Relaxed surfaces of Re3Ta6Hf4Ti2Au4 (Cmmm)

Miller indices refer to the conventional cell with roughly a = 4.6 Å, b = 63.0 Å, c = 4.6 Å. A slab's termination, or an adsorbate's site, needn't be the most stable one. Unless it was free, the lattice is the bulk crystal's, which may come from another functional.

A (010) slab (8 Au, 8 Hf, 6 Re, 12 Ta and 4 Ti atoms), relaxed in PBEsol:
38
Lattice="4.5117 0 0 0 4.5143 0 0 0 45.8833" pbc="T T F"
Au 0 0 7.385
Au 2.256 2.257 7.384
Hf 0 2.257 8.987
Ti 2.256 0 9.061
Ta 0 0 10.868
Ta 2.256 2.257 10.868
Re 2.256 0 12.433
Re 0 2.257 12.42
Ta 0 0 13.993
Ta 2.256 2.257 13.993
Hf 2.256 0 15.91
Hf 0 2.257 15.924
Au 0 0 17.857
Au 2.256 2.257 17.855
Hf 2.256 0 19.551
Ti 0 2.257 19.641
Ta 0 0 21.375
Ta 2.256 2.257 21.375
Re 2.256 0 22.942
Re 0 2.257 22.942
Ta 0 0 24.508
Ta 2.256 2.257 24.508
Ti 0 2.257 26.243
Hf 2.256 0 26.332
Au 0 0 28.027
Au 2.256 2.257 28.028
Hf 2.256 0 29.974
Hf 0 2.257 29.96
Ta 0 0 31.89
Ta 2.256 2.257 31.89
Re 2.256 0 33.45
Re 0 2.257 33.463
Ta 0 0 35.015
Ta 2.256 2.257 35.015
Ti 2.256 0 36.822
Hf 0 2.257 36.896
Au 0 0 38.499
Au 2.256 2.257 38.499
